Relaxed crystal structures

LiNi3 (Pm-3m), relaxed in r2SCAN:
{"group": "Pm-3m", "cell": {"a": 3.478}, "sites": [["Li", "1a", 0, 0, 0], ["Ni", "3c", 0, 0.5, 0.5]]}

LiNi3 (Imm2), relaxed in r2SCAN:
{"group": "Imm2", "cell": {"a": 2.434, "b": 8.041, "c": 4.309}, "sites": [["Li", "2a", 0, 0, 0], ["Ni", "2b", 0, 0.5, 0.0091], ["Ni", "4d", 0, 0.2437, 0.3226]]}

YbNi3 (R-3m), relaxed in r2SCAN:
{"group": "R-3m", "cell": {"a": 4.903, "c": 23.956}, "sites": [["Yb", "3a", 0, 0, 0], ["Yb", "6c", 0, 0, 0.1402], ["Ni", "3b", 0, 0, 0.5], ["Ni", "6c", 0, 0, 0.3329], ["Ni", "18h", 0.5001, 0.4999, 0.0813]]}

Ni3Zn (Pm-3m), relaxed in r2SCAN:
{"group": "Pm-3m", "cell": {"a": 3.532}, "sites": [["Zn", "1a", 0, 0, 0], ["Ni", "3c", 0, 0.5, 0.5]]}

Ni3Sb (Pmmn), relaxed in PBEsol:
{"group": "Pmmn", "origin": 2, "cell": {"a": 5.251, "b": 4.219, "c": 4.478}, "sites": [["Sb", "2a", 0.25, 0.25, 0.6762], ["Ni", "2b", 0.25, 0.75, 0.3159], ["Ni", "4f", -0.0003, 0.25, 0.1706]]}

Ni3Sb (I4/mmm), relaxed in r2SCAN:
{"group": "I4/mmm", "cell": {"a": 3.675, "c": 14.916}, "sites": [["Sb", "4e", 0, 0, 0.1294], ["Ni", "4c", 0, 0.5, 0], ["Ni", "4d", 0, 0.5, 0.25], ["Ni", "4e", 0, 0, 0.382]]}

Ni3As (I4/mmm), relaxed in PBEsol:
{"group": "I4/mmm", "cell": {"a": 3.508, "c": 14.435}, "sites": [["As", "4e", 0, 0, 0.1321], ["Ni", "4c", 0, 0.5, 0], ["Ni", "4d", 0, 0.5, 0.25], ["Ni", "4e", 0, 0, 0.3808]]}

Ni3Ge (P63/mmc), relaxed in r2SCAN:
{"group": "P6_3/mmc", "cell": {"a": 5.024, "c": 4.038}, "sites": [["Ge", "2c", "1/3", "2/3", 0.25], ["Ni", "6h", 0.8339, 0.6678, 0.25]]}

Ni3Sb (I4/mmm), relaxed in r2SCAN:
{"group": "I4/mmm", "cell": {"a": 3.732, "c": 7.213}, "sites": [["Sb", "2a", 0, 0, 0], ["Ni", "2b", 0, 0, 0.5], ["Ni", "4d", 0, 0.5, 0.25]]}

Ni3As (I-4), relaxed in PBEsol:
{"group": "I-4", "cell": {"a": 9.062, "c": 4.502}, "sites": [["Ni", "8g", 0.0738, 0.1103, 0.2256], ["Ni", "8g", 0.3635, 0.0336, 0.973], ["Ni", "8g", 0.1682, 0.2182, 0.7664], ["As", "8g", 0.2848, 0.0477, 0.4775]]}

Ni3Sb (Pm-3m), relaxed in r2SCAN:
{"group": "Pm-3m", "cell": {"a": 3.693}, "sites": [["Sb", "1a", 0, 0, 0], ["Ni", "3c", 0, 0.5, 0.5]]}

Ni3Sn (Pm-3m), relaxed in PBEsol:
{"group": "Pm-3m", "cell": {"a": 3.677}, "sites": [["Sn", "1a", 0, 0, 0], ["Ni", "3c", 0, 0.5, 0.5]]}
